Relaxed point defects in Ir15Ga16 (Fm-3m)

Each is one defect in a periodic cell, named by the atoms that it adds and removes. Nearby atoms may have rearranged, and its site needn't be the most stable one. Unless it was free, the lattice is the bulk crystal's, which may come from another functional.

One Ir vacancy (Ga32Ir29), relaxed in r2SCAN:
61
Lattice="-6.0215 -6.0215 0 6.0215 -6.0215 0 0 0 12.043" pbc="T T T"
Ir -2.993 -9.037 0.012
Ir 2.993 -9.037 0.012
Ir -3.005 -6.032 0.024
Ir 3.005 -6.032 0.024
Ir 0 -3.021 0.001
Ga -4.588 -7.448 1.437
Ga 4.588 -7.448 1.437
Ga -1.37 -10.546 1.509
Ga 1.37 -10.546 1.509
Ga -1.521 -4.507 1.51
Ga 1.521 -4.507 1.51
Ga -1.431 -7.618 1.604
Ga 1.431 -7.618 1.604
Ir -3.011 -6.021 3.011
Ir 0 -5.992 2.977
Ir 3.011 -6.021 3.011
Ir -3.011 -3.011 3.011
Ir 0 -3.011 3.011
Ir 3.011 -3.011 3.011
Ir 0 -0.029 3.045
Ga -1.431 -10.447 4.418
Ga 1.431 -10.447 4.418
Ga -4.5 -7.536 4.511
Ga -1.37 -7.519 4.512
Ga 1.37 -7.519 4.512
Ga 4.5 -7.536 4.511
Ga -1.434 -4.595 4.584
Ga 1.434 -4.595 4.584
Ir 0 -9.059 6.042
Ir -2.993 -9.028 6.009
Ir 2.993 -9.028 6.009
Ir -3.016 -6.011 5.997
Ir 3.016 -6.011 5.997
Ir 0 -3.001 6.021
Ir 0 -0.002 6.024
Ga -1.431 -7.444 7.432
Ga 1.431 -7.444 7.432
Ga -1.441 -4.582 7.448
Ga 1.441 -4.582 7.448
Ga -4.503 -7.532 7.525
Ga 4.503 -7.532 7.525
Ga -4.505 -4.514 7.532
Ga 4.505 -4.514 7.532
Ir 0 -9.032 9.032
Ir -3.011 -6.021 9.032
Ir 0 -6.019 9.032
Ir 3.011 -6.021 9.032
Ir -3.01 -3.011 9.032
Ir 0 -3.011 9.032
Ir 3.01 -3.011 9.032
Ir 0 -0.003 9.032
Ga -1.517 -7.529 10.533
Ga 1.517 -7.529 10.533
Ga -1.518 -4.511 10.539
Ga 1.518 -4.511 10.539
Ga -4.581 -7.461 10.616
Ga 4.581 -7.461 10.616
Ga -4.59 -4.599 10.633
Ga 4.59 -4.599 10.633
Ir 0 -9.006 12.023
Ir 0 -6.02 12.041
